Relaxed structures from a DFT study of an adlayer of atomic Cl on N/Ti-terminated TiN(100)

They can include metastable forms and reference structures, such as a clean host or a free molecule. Learned potentials proposed many of the starting structures, and made any amorphous part.

A slab (Cl12N48Ti48), relaxed in rev-vdW-DF2 with the first 48 atoms held:
108
Lattice="10.7848 0 0 -4.148 9.9552 0 0 0 22.5" pbc="T T F"
N 0.01 0 6
Ti 2.084 0.415 6
N 4.158 0.83 6
Ti 6.232 1.244 6
N 8.306 1.659 6
Ti -0.405 2.074 6
N 1.669 2.489 6
Ti 3.743 2.904 6
N 5.817 3.318 6
Ti 7.891 3.733 6
N -0.82 4.148 6
Ti 1.254 4.563 6
N 3.328 4.978 6
Ti 5.402 5.392 6
N 7.476 5.807 6
Ti -1.234 6.222 6
N 0.84 6.637 6
Ti 2.914 7.052 6
N 4.988 7.466 6
Ti 7.062 7.881 6
N -1.649 8.296 6
Ti 0.425 8.711 6
N 2.499 9.126 6
Ti 4.573 9.54 6
Ti 0.01 0 8.115
N 2.084 0.415 8.115
Ti 4.158 0.83 8.115
N 6.232 1.244 8.115
Ti 8.306 1.659 8.115
N -0.405 2.074 8.115
Ti 1.669 2.489 8.115
N 3.743 2.904 8.115
Ti 5.817 3.318 8.115
N 7.891 3.733 8.115
Ti -0.82 4.148 8.115
N 1.254 4.563 8.115
Ti 3.328 4.978 8.115
N 5.402 5.392 8.115
Ti 7.476 5.807 8.115
N -1.234 6.222 8.115
Ti 0.84 6.637 8.115
N 2.914 7.052 8.115
Ti 4.988 7.466 8.115
N 7.062 7.881 8.115
Ti -1.649 8.296 8.115
N 0.425 8.711 8.115
Ti 2.499 9.126 8.115
N 4.573 9.54 8.115
Ti 2.096 0.407 10.243
Ti 6.22 1.253 10.242
Ti -0.405 2.074 10.221
Ti 3.756 2.896 10.242
Ti 7.878 3.742 10.242
Ti 1.254 4.563 10.221
Ti 5.415 5.384 10.242
Ti -1.247 6.23 10.242
Ti 2.914 7.051 10.22
Ti 7.074 7.873 10.242
Ti 0.413 8.719 10.242
Ti 4.573 9.54 10.221
N 4.158 0.83 10.282
N 8.303 1.661 10.258
N 1.672 2.487 10.258
N 5.817 3.318 10.28
N -0.823 4.15 10.258
N 3.331 4.976 10.258
N 7.476 5.807 10.28
N 0.837 6.638 10.258
N 4.99 7.465 10.258
N -1.649 8.296 10.281
N 2.496 9.128 10.258
N -4.135 9.953 10.258
N 2.079 0.418 12.254
N 6.237 1.242 12.253
N -0.405 2.074 12.273
N 3.739 2.907 12.254
N 7.895 3.73 12.254
N 1.255 4.563 12.273
N 5.397 5.396 12.253
N -1.23 6.219 12.254
N 2.914 7.052 12.272
N 7.056 7.884 12.253
N 0.431 8.707 12.253
N 4.572 9.54 12.273
Ti 0.01 0 12.484
Ti 8.307 1.659 12.483
Ti 1.668 2.489 12.485
Ti -0.819 4.148 12.483
Ti 3.328 4.978 12.482
Ti 0.841 6.636 12.483
Ti 4.987 7.467 12.482
Ti 2.499 9.125 12.483
Ti 4.158 0.83 12.727
Ti 5.817 3.319 12.731
Ti 7.476 5.807 12.729
Ti -1.649 8.296 12.728
Cl 4.988 2.073 14.636
Cl 6.647 4.563 14.636
Cl -2.479 7.052 14.637
Cl -0.819 9.54 14.634
Cl 8.235 1.708 14.686
Cl 1.74 2.441 14.687
Cl -0.892 4.195 14.687
Cl 3.4 4.93 14.685
Cl 0.769 6.684 14.685
Cl 5.059 7.418 14.685
Cl 2.428 9.174 14.686
Cl -4.067 9.907 14.687

A slab (Cl12N48Ti48), relaxed in rev-vdW-DF2 with the first 48 atoms held:
108
Lattice="10.7848 0 0 -4.148 9.9552 0 0 0 22.5" pbc="T T F"
N 0.01 0 6
Ti 2.084 0.415 6
N 4.158 0.83 6
Ti 6.232 1.244 6
N 8.306 1.659 6
Ti -0.405 2.074 6
N 1.669 2.489 6
Ti 3.743 2.904 6
N 5.817 3.318 6
Ti 7.891 3.733 6
N -0.82 4.148 6
Ti 1.254 4.563 6
N 3.328 4.978 6
Ti 5.402 5.392 6
N 7.476 5.807 6
Ti -1.234 6.222 6
N 0.84 6.637 6
Ti 2.914 7.052 6
N 4.988 7.466 6
Ti 7.062 7.881 6
N -1.649 8.296 6
Ti 0.425 8.711 6
N 2.499 9.126 6
Ti 4.573 9.54 6
Ti 0.01 0 8.115
N 2.084 0.415 8.115
Ti 4.158 0.83 8.115
N 6.232 1.244 8.115
Ti 8.306 1.659 8.115
N -0.405 2.074 8.115
Ti 1.669 2.489 8.115
N 3.743 2.904 8.115
Ti 5.817 3.318 8.115
N 7.891 3.733 8.115
Ti -0.82 4.148 8.115
N 1.254 4.563 8.115
Ti 3.328 4.978 8.115
N 5.402 5.392 8.115
Ti 7.476 5.807 8.115
N -1.234 6.222 8.115
Ti 0.84 6.637 8.115
N 2.914 7.052 8.115
Ti 4.988 7.466 8.115
N 7.062 7.881 8.115
Ti -1.649 8.296 8.115
N 0.425 8.711 8.115
Ti 2.499 9.126 8.115
N 4.573 9.54 8.115
Ti 2.084 0.414 10.227
Ti 6.232 1.244 10.227
Ti -0.405 2.074 10.227
Ti 3.743 2.903 10.227
Ti 7.891 3.733 10.227
Ti 1.254 4.563 10.227
Ti 5.403 5.392 10.227
Ti -1.235 6.222 10.227
Ti 2.914 7.052 10.227
Ti 7.061 7.881 10.227
Ti 0.425 8.711 10.227
Ti 4.573 9.54 10.227
N 0.01 0 10.259
N 4.159 0.829 10.259
N 8.306 1.659 10.258
N 1.669 2.489 10.258
N 5.817 3.318 10.259
N -0.819 4.147 10.259
N 3.328 4.978 10.258
N 7.477 5.807 10.258
N 0.839 6.637 10.259
N 4.988 7.466 10.259
N -1.65 8.296 10.258
N 2.499 9.126 10.258
N 2.084 0.414 12.273
N 6.232 1.244 12.274
N -0.406 2.074 12.273
N 3.743 2.903 12.273
N 7.891 3.733 12.273
N 1.254 4.562 12.273
N 5.403 5.392 12.273
N -1.234 6.222 12.273
N 2.914 7.051 12.273
N 7.062 7.881 12.274
N 0.425 8.711 12.273
N 4.573 9.54 12.274
Ti 4.158 0.828 12.515
Ti 8.307 1.659 12.515
Ti 1.669 2.488 12.514
Ti 5.818 3.317 12.515
Ti -0.82 4.147 12.515
Ti 3.328 4.977 12.515
Ti 7.475 5.807 12.515
Ti 0.839 6.636 12.515
Ti 4.986 7.466 12.516
Ti -1.65 8.296 12.515
Ti 2.499 9.126 12.515
Ti -4.138 9.954 12.515
Cl 4.157 0.828 14.703
Cl 8.306 1.657 14.704
Cl 1.667 2.487 14.702
Cl 5.817 3.317 14.703
Cl -0.821 4.147 14.702
Cl 3.328 4.976 14.702
Cl 7.475 5.807 14.703
Cl 0.84 6.636 14.702
Cl 4.986 7.465 14.704
Cl -1.649 8.295 14.703
Cl 2.498 9.125 14.704
Cl -4.138 9.953 14.704

A slab (Cl13N48Ti48), relaxed in rev-vdW-DF2 with the first 48 atoms held:
109
Lattice="10.7848 0 0 -4.148 9.9552 0 0 0 22.5" pbc="T T F"
N 0.01 0 6
Ti 2.084 0.415 6
N 4.158 0.83 6
Ti 6.232 1.244 6
N 8.306 1.659 6
Ti -0.405 2.074 6
N 1.669 2.489 6
Ti 3.743 2.904 6
N 5.817 3.318 6
Ti 7.891 3.733 6
N -0.82 4.148 6
Ti 1.254 4.563 6
N 3.328 4.978 6
Ti 5.402 5.392 6
N 7.476 5.807 6
Ti -1.234 6.222 6
N 0.84 6.637 6
Ti 2.914 7.052 6
N 4.988 7.466 6
Ti 7.062 7.881 6
N -1.649 8.296 6
Ti 0.425 8.711 6
N 2.499 9.126 6
Ti 4.573 9.54 6
Ti 0.01 0 8.115
N 2.084 0.415 8.115
Ti 4.158 0.83 8.115
N 6.232 1.244 8.115
Ti 8.306 1.659 8.115
N -0.405 2.074 8.115
Ti 1.669 2.489 8.115
N 3.743 2.904 8.115
Ti 5.817 3.318 8.115
N 7.891 3.733 8.115
Ti -0.82 4.148 8.115
N 1.254 4.563 8.115
Ti 3.328 4.978 8.115
N 5.402 5.392 8.115
Ti 7.476 5.807 8.115
N -1.234 6.222 8.115
Ti 0.84 6.637 8.115
N 2.914 7.052 8.115
Ti 4.988 7.466 8.115
N 7.062 7.881 8.115
Ti -1.649 8.296 8.115
N 0.425 8.711 8.115
Ti 2.499 9.126 8.115
N 4.573 9.54 8.115
Ti -0.41 2.066 10.23
Ti 1.254 4.562 10.22
Ti 2.914 7.052 10.22
Ti 4.578 9.548 10.23
Ti 2.094 0.399 10.268
N 4.158 0.83 10.272
Ti 6.222 1.26 10.268
N 8.3 1.663 10.287
N 1.674 2.485 10.259
Ti 3.766 2.895 10.251
N 5.821 3.316 10.256
Ti 7.873 3.737 10.268
N -0.825 4.151 10.258
N 3.331 4.976 10.251
Ti 5.419 5.375 10.251
N 7.476 5.807 10.272
Ti -1.251 6.24 10.251
N 0.837 6.639 10.251
N 4.993 7.463 10.259
Ti 7.08 7.878 10.268
N -1.653 8.298 10.256
Ti 0.402 8.719 10.251
N 2.494 9.129 10.258
N -4.132 9.951 10.287
N -0.394 2.09 12.235
N 4.562 9.524 12.235
N 2.115 0.429 12.271
N 6.201 1.23 12.271
N 3.74 2.921 12.251
N 7.893 3.767 12.271
N 1.253 4.56 12.263
N 5.385 5.389 12.251
N -1.216 6.225 12.251
N 2.915 7.054 12.263
N 7.06 7.847 12.271
N 0.429 8.693 12.251
Ti 1.665 2.495 12.474
Ti -0.813 4.146 12.474
Ti 3.336 4.972 12.478
Ti 0.832 6.641 12.478
Ti 4.981 7.468 12.474
Ti 2.503 9.12 12.474
Ti 10.764 0.021 12.667
Ti 8.337 1.639 12.667
Ti 4.158 0.83 12.75
Ti 7.476 5.807 12.75
Ti 5.866 3.286 12.889
Ti -1.698 8.328 12.889
Cl 9.551 0.83 14.57
Cl 7.346 2.3 14.618
Cl -3.177 9.315 14.618
Cl 4.617 2.168 14.686
Cl 1.608 2.384 14.681
Cl -0.892 4.051 14.681
Cl 6.417 4.869 14.686
Cl 3.331 4.976 14.682
Cl 0.838 6.639 14.682
Cl -2.249 6.745 14.686
Cl 5.061 7.563 14.681
Cl 2.56 9.231 14.681
Cl -0.448 9.447 14.686

A slab (Cl13N48Ti48), relaxed in rev-vdW-DF2 with the first 48 atoms held:
109
Lattice="10.7848 0 0 -4.148 9.9552 0 0 0 22.5" pbc="T T F"
N 0.01 0 6
Ti 2.084 0.415 6
N 4.158 0.83 6
Ti 6.232 1.244 6
N 8.306 1.659 6
Ti -0.405 2.074 6
N 1.669 2.489 6
Ti 3.743 2.904 6
N 5.817 3.318 6
Ti 7.891 3.733 6
N -0.82 4.148 6
Ti 1.254 4.563 6
N 3.328 4.978 6
Ti 5.402 5.392 6
N 7.476 5.807 6
Ti -1.234 6.222 6
N 0.84 6.637 6
Ti 2.914 7.052 6
N 4.988 7.466 6
Ti 7.062 7.881 6
N -1.649 8.296 6
Ti 0.425 8.711 6
N 2.499 9.126 6
Ti 4.573 9.54 6
Ti 0.01 0 8.115
N 2.084 0.415 8.115
Ti 4.158 0.83 8.115
N 6.232 1.244 8.115
Ti 8.306 1.659 8.115
N -0.405 2.074 8.115
Ti 1.669 2.489 8.115
N 3.743 2.904 8.115
Ti 5.817 3.318 8.115
N 7.891 3.733 8.115
Ti -0.82 4.148 8.115
N 1.254 4.563 8.115
Ti 3.328 4.978 8.115
N 5.402 5.392 8.115
Ti 7.476 5.807 8.115
N -1.234 6.222 8.115
Ti 0.84 6.637 8.115
N 2.914 7.052 8.115
Ti 4.988 7.466 8.115
N 7.062 7.881 8.115
Ti -1.649 8.296 8.115
N 0.425 8.711 8.115
Ti 2.499 9.126 8.115
N 4.573 9.54 8.115
Ti 6.239 1.258 10.238
Ti 7.885 3.719 10.238
Ti 5.387 5.375 10.24
Ti -1.224 6.234 10.238
Ti 2.903 7.031 10.24
N 4.988 7.466 10.244
Ti 7.072 7.902 10.24
Ti 0.415 8.699 10.238
Ti 4.588 9.558 10.24
N 0.012 0.003 10.256
Ti 2.068 0.407 10.264
N 4.154 0.832 10.266
N 8.306 1.659 10.273
Ti -0.406 2.057 10.264
N 1.669 2.489 10.303
Ti 3.744 2.921 10.264
N 5.817 3.318 10.274
N -0.815 4.145 10.266
Ti 1.27 4.57 10.264
N 3.326 4.974 10.256
N 7.476 5.808 10.252
N 0.84 6.636 10.273
N -1.649 8.296 10.274
N 2.5 9.125 10.252
N 6.224 1.235 12.249
N 7.901 3.742 12.25
N 5.404 5.41 12.238
N -1.239 6.211 12.25
N 2.93 7.058 12.237
N 7.047 7.874 12.238
N 0.431 8.722 12.249
N 4.574 9.523 12.237
N 2.098 0.381 12.271
N -0.441 2.073 12.27
N 3.78 2.905 12.271
N 1.242 4.597 12.27
Ti 4.989 7.466 12.44
Ti 4.162 0.827 12.469
Ti -0.822 4.15 12.468
Ti 7.49 5.798 12.456
Ti 2.487 9.134 12.455
Ti 8.3 1.645 12.721
Ti 1.67 2.489 12.676
Ti 5.824 3.333 12.72
Ti 0.851 6.649 12.721
Ti -1.66 8.284 12.72
Ti 0.025 0.022 12.869
Ti 3.315 4.957 12.869
Cl 0.966 1.432 14.612
Cl 7.061 2.49 14.62
Cl 2.375 3.546 14.611
Cl -0.405 7.468 14.62
Cl 9.193 0.617 14.671
Cl 4.067 0.891 14.691
Cl -0.727 4.087 14.691
Cl 4.931 4.364 14.671
Cl 7.582 5.738 14.661
Cl 2.144 6.221 14.671
Cl 4.988 7.467 14.657
Cl -2.954 8.713 14.671
Cl 2.395 9.196 14.66

A slab (Cl13N48Ti48), relaxed in rev-vdW-DF2 with the first 48 atoms held:
109
Lattice="10.7848 0 0 -4.148 9.9552 0 0 0 22.5" pbc="T T F"
N 0.01 0 6
Ti 2.084 0.415 6
N 4.158 0.83 6
Ti 6.232 1.244 6
N 8.306 1.659 6
Ti -0.405 2.074 6
N 1.669 2.489 6
Ti 3.743 2.904 6
N 5.817 3.318 6
Ti 7.891 3.733 6
N -0.82 4.148 6
Ti 1.254 4.563 6
N 3.328 4.978 6
Ti 5.402 5.392 6
N 7.476 5.807 6
Ti -1.234 6.222 6
N 0.84 6.637 6
Ti 2.914 7.052 6
N 4.988 7.466 6
Ti 7.062 7.881 6
N -1.649 8.296 6
Ti 0.425 8.711 6
N 2.499 9.126 6
Ti 4.573 9.54 6
Ti 0.01 0 8.115
N 2.084 0.415 8.115
Ti 4.158 0.83 8.115
N 6.232 1.244 8.115
Ti 8.306 1.659 8.115
N -0.405 2.074 8.115
Ti 1.669 2.489 8.115
N 3.743 2.904 8.115
Ti 5.817 3.318 8.115
N 7.891 3.733 8.115
Ti -0.82 4.148 8.115
N 1.254 4.563 8.115
Ti 3.328 4.978 8.115
N 5.402 5.392 8.115
Ti 7.476 5.807 8.115
N -1.234 6.222 8.115
Ti 0.84 6.637 8.115
N 2.914 7.052 8.115
Ti 4.988 7.466 8.115
N 7.062 7.881 8.115
Ti -1.649 8.296 8.115
N 0.425 8.711 8.115
Ti 2.499 9.126 8.115
N 4.573 9.54 8.115
Ti 2.074 0.4 10.241
Ti 6.242 1.259 10.24
Ti -0.414 2.059 10.241
Ti 3.753 2.92 10.242
Ti 7.882 3.718 10.24
Ti 1.266 4.578 10.242
Ti 5.391 5.377 10.242
Ti -1.225 6.237 10.24
Ti 2.904 7.035 10.242
Ti 7.072 7.896 10.239
Ti 0.415 8.696 10.24
Ti 4.583 9.556 10.239
N 0.01 0 10.279
N 4.158 0.83 10.257
N 8.306 1.659 10.277
N 1.669 2.488 10.255
N 5.817 3.319 10.279
N -0.819 4.148 10.257
N 3.328 4.978 10.272
N 7.476 5.808 10.257
N 0.84 6.637 10.279
N 4.988 7.467 10.256
N -1.649 8.296 10.277
N 2.499 9.126 10.257
N 2.088 0.418 12.256
N 6.229 1.238 12.255
N -0.403 2.079 12.256
N 3.739 2.897 12.253
N 7.896 3.739 12.255
N 1.25 4.556 12.253
N 5.406 5.4 12.255
N -1.24 6.217 12.255
N 2.919 7.058 12.255
N 7.059 7.877 12.257
N 0.428 8.717 12.255
N 4.57 9.536 12.257
Ti 4.158 0.827 12.469
Ti 1.669 2.489 12.476
Ti -0.822 4.147 12.469
Ti 7.479 5.809 12.467
Ti 4.988 7.467 12.469
Ti 2.499 9.129 12.467
Ti 0.011 0.002 12.736
Ti 8.306 1.659 12.735
Ti 5.815 3.321 12.722
Ti 0.843 6.636 12.722
Ti -1.649 8.296 12.735
Ti 3.328 4.978 12.757
Cl 9.548 0.828 14.644
Cl 7.06 2.491 14.639
Cl 4.566 4.138 14.631
Cl 2.078 5.797 14.631
Cl -0.402 7.466 14.639
Cl -2.894 9.123 14.644
Cl 4.159 0.836 14.675
Cl 1.662 2.478 14.673
Cl -0.814 4.151 14.675
Cl 7.472 5.802 14.674
Cl 4.981 7.456 14.675
Cl 2.496 9.119 14.674
Cl 2.972 4.443 17.218

A slab (Cl14N48Ti48), relaxed in rev-vdW-DF2 with the first 48 atoms held:
110
Lattice="10.7848 0 0 -4.148 9.9552 0 0 0 22.5" pbc="T T F"
N 0.01 0 6
Ti 2.084 0.415 6
N 4.158 0.83 6
Ti 6.232 1.244 6
N 8.306 1.659 6
Ti -0.405 2.074 6
N 1.669 2.489 6
Ti 3.743 2.904 6
N 5.817 3.318 6
Ti 7.891 3.733 6
N -0.82 4.148 6
Ti 1.254 4.563 6
N 3.328 4.978 6
Ti 5.402 5.392 6
N 7.476 5.807 6
Ti -1.234 6.222 6
N 0.84 6.637 6
Ti 2.914 7.052 6
N 4.988 7.466 6
Ti 7.062 7.881 6
N -1.649 8.296 6
Ti 0.425 8.711 6
N 2.499 9.126 6
Ti 4.573 9.54 6
Ti 0.01 0 8.115
N 2.084 0.415 8.115
Ti 4.158 0.83 8.115
N 6.232 1.244 8.115
Ti 8.306 1.659 8.115
N -0.405 2.074 8.115
Ti 1.669 2.489 8.115
N 3.743 2.904 8.115
Ti 5.817 3.318 8.115
N 7.891 3.733 8.115
Ti -0.82 4.148 8.115
N 1.254 4.563 8.115
Ti 3.328 4.978 8.115
N 5.402 5.392 8.115
Ti 7.476 5.807 8.115
N -1.234 6.222 8.115
Ti 0.84 6.637 8.115
N 2.914 7.052 8.115
Ti 4.988 7.466 8.115
N 7.062 7.881 8.115
Ti -1.649 8.296 8.115
N 0.425 8.711 8.115
Ti 2.499 9.126 8.115
N 4.573 9.54 8.115
N 0.012 0.004 10.245
Ti 6.245 1.261 10.241
N 8.309 1.662 10.245
N 3.325 4.974 10.245
Ti 5.389 5.375 10.241
N 0.838 6.632 10.245
N 4.984 7.469 10.244
Ti 7.072 7.9 10.241
Ti 0.414 8.692 10.242
N 2.502 9.123 10.244
Ti 2.066 0.408 10.268
N 4.156 0.831 10.264
Ti -0.409 2.068 10.299
N 1.669 2.489 10.305
Ti 3.742 2.922 10.269
N 5.817 3.318 10.263
Ti 7.892 3.715 10.269
N -0.819 4.147 10.305
Ti 1.258 4.569 10.299
N 7.479 5.806 10.264
Ti -1.217 6.228 10.269
Ti 2.895 7.023 10.252
N -1.649 8.296 10.263
Ti 4.592 9.569 10.252
N 6.232 1.227 12.235
N 5.402 5.41 12.235
N 2.912 7.049 12.247
N 7.045 7.875 12.235
N 0.441 8.717 12.235
N 4.574 9.543 12.247
N 2.096 0.381 12.27
N -0.42 2.051 12.278
N 3.779 2.905 12.27
N 7.855 3.732 12.27
N 1.269 4.585 12.278
N -1.247 6.256 12.27
Ti 5.001 7.457 12.43
Ti 2.484 9.135 12.43
Ti 4.155 0.831 12.466
Ti 7.478 5.806 12.465
Ti 1.685 2.478 12.688
Ti 5.817 3.318 12.732
Ti -0.836 4.159 12.688
Ti -1.649 8.296 12.732
Ti 0.012 0.007 12.904
Ti 8.312 1.664 12.904
Ti 3.322 4.973 12.904
Ti 0.837 6.629 12.904
Cl 0.947 1.428 14.626
Cl 9.265 3.072 14.626
Cl 2.369 3.564 14.626
Cl -0.096 5.208 14.626
Cl 5.101 7.39 14.631
Cl 2.388 9.2 14.631
Cl 3.983 0.946 14.678
Cl 6.699 2.245 14.673
Cl 4.937 4.39 14.673
Cl 7.653 5.689 14.678
Cl -0.32 7.896 14.674
Cl -2.977 8.696 14.673
Cl 9.204 0.308 14.773
Cl 2.432 6.327 14.773

A slab (Cl16N48Ti48), relaxed in rev-vdW-DF2 with the first 48 atoms held:
112
Lattice="10.7848 0 0 -4.148 9.9552 0 0 0 22.5" pbc="T T F"
N 0.01 0 6
Ti 2.084 0.415 6
N 4.158 0.83 6
Ti 6.232 1.244 6
N 8.306 1.659 6
Ti -0.405 2.074 6
N 1.669 2.489 6
Ti 3.743 2.904 6
N 5.817 3.318 6
Ti 7.891 3.733 6
N -0.82 4.148 6
Ti 1.254 4.563 6
N 3.328 4.978 6
Ti 5.402 5.392 6
N 7.476 5.807 6
Ti -1.234 6.222 6
N 0.84 6.637 6
Ti 2.914 7.052 6
N 4.988 7.466 6
Ti 7.062 7.881 6
N -1.649 8.296 6
Ti 0.425 8.711 6
N 2.499 9.126 6
Ti 4.573 9.54 6
Ti 0.01 0 8.115
N 2.084 0.415 8.115
Ti 4.158 0.83 8.115
N 6.232 1.244 8.115
Ti 8.306 1.659 8.115
N -0.405 2.074 8.115
Ti 1.669 2.489 8.115
N 3.743 2.904 8.115
Ti 5.817 3.318 8.115
N 7.891 3.733 8.115
Ti -0.82 4.148 8.115
N 1.254 4.563 8.115
Ti 3.328 4.978 8.115
N 5.402 5.392 8.115
Ti 7.476 5.807 8.115
N -1.234 6.222 8.115
Ti 0.84 6.637 8.115
N 2.914 7.052 8.115
Ti 4.988 7.466 8.115
N 7.062 7.881 8.115
Ti -1.649 8.296 8.115
N 0.425 8.711 8.115
Ti 2.499 9.126 8.115
N 4.573 9.54 8.115
Ti 2.046 0.441 10.242
N 4.158 0.83 10.233
Ti 6.271 1.219 10.242
Ti 3.705 2.929 10.242
N 5.817 3.318 10.233
Ti 7.93 3.708 10.242
Ti 5.364 5.418 10.241
N 7.477 5.807 10.233
Ti -1.196 6.196 10.242
Ti 7.023 7.907 10.242
N -1.649 8.296 10.233
Ti 0.463 8.685 10.242
N 10.778 0.011 10.259
N 8.323 1.648 10.259
N 1.652 2.5 10.259
N -0.802 4.136 10.259
N 3.311 4.989 10.259
N 0.857 6.625 10.259
N 4.97 7.478 10.259
N 2.516 9.114 10.259
Ti -0.405 2.074 10.367
Ti 1.255 4.563 10.367
Ti 2.914 7.052 10.366
Ti 4.573 9.54 10.366
N 2.079 0.418 12.231
N 6.238 1.241 12.231
N 3.738 2.908 12.231
N 7.897 3.73 12.231
N 5.397 5.396 12.231
N -1.229 6.219 12.231
N 7.056 7.885 12.231
N 0.43 8.707 12.231
Ti 4.158 0.83 12.35
Ti 5.818 3.319 12.35
Ti 7.477 5.807 12.35
Ti -1.649 8.296 12.35
N -0.405 2.074 12.367
N 1.254 4.563 12.367
N 2.914 7.051 12.367
N 4.573 9.54 12.367
Ti 8.292 1.669 12.951
Ti 1.684 2.479 12.951
Ti -0.834 4.158 12.951
Ti 3.343 4.968 12.951
Ti 0.825 6.646 12.951
Ti 5.002 7.457 12.951
Ti 2.484 9.135 12.951
Ti -4.123 9.945 12.951
Cl 4.158 0.83 14.571
Cl 5.817 3.318 14.571
Cl 7.476 5.807 14.571
Cl -1.649 8.296 14.571
Cl 1.441 0.843 14.769
Cl 6.875 0.816 14.769
Cl 9.55 0.83 14.811
Cl 0.425 3.319 14.811
Cl 3.1 3.332 14.77
Cl 8.534 3.305 14.77
Cl -0.591 5.793 14.769
Cl 2.084 5.807 14.812
Cl 4.759 5.821 14.769
Cl 1.068 8.282 14.769
Cl 3.743 8.296 14.812
Cl 6.418 8.31 14.77
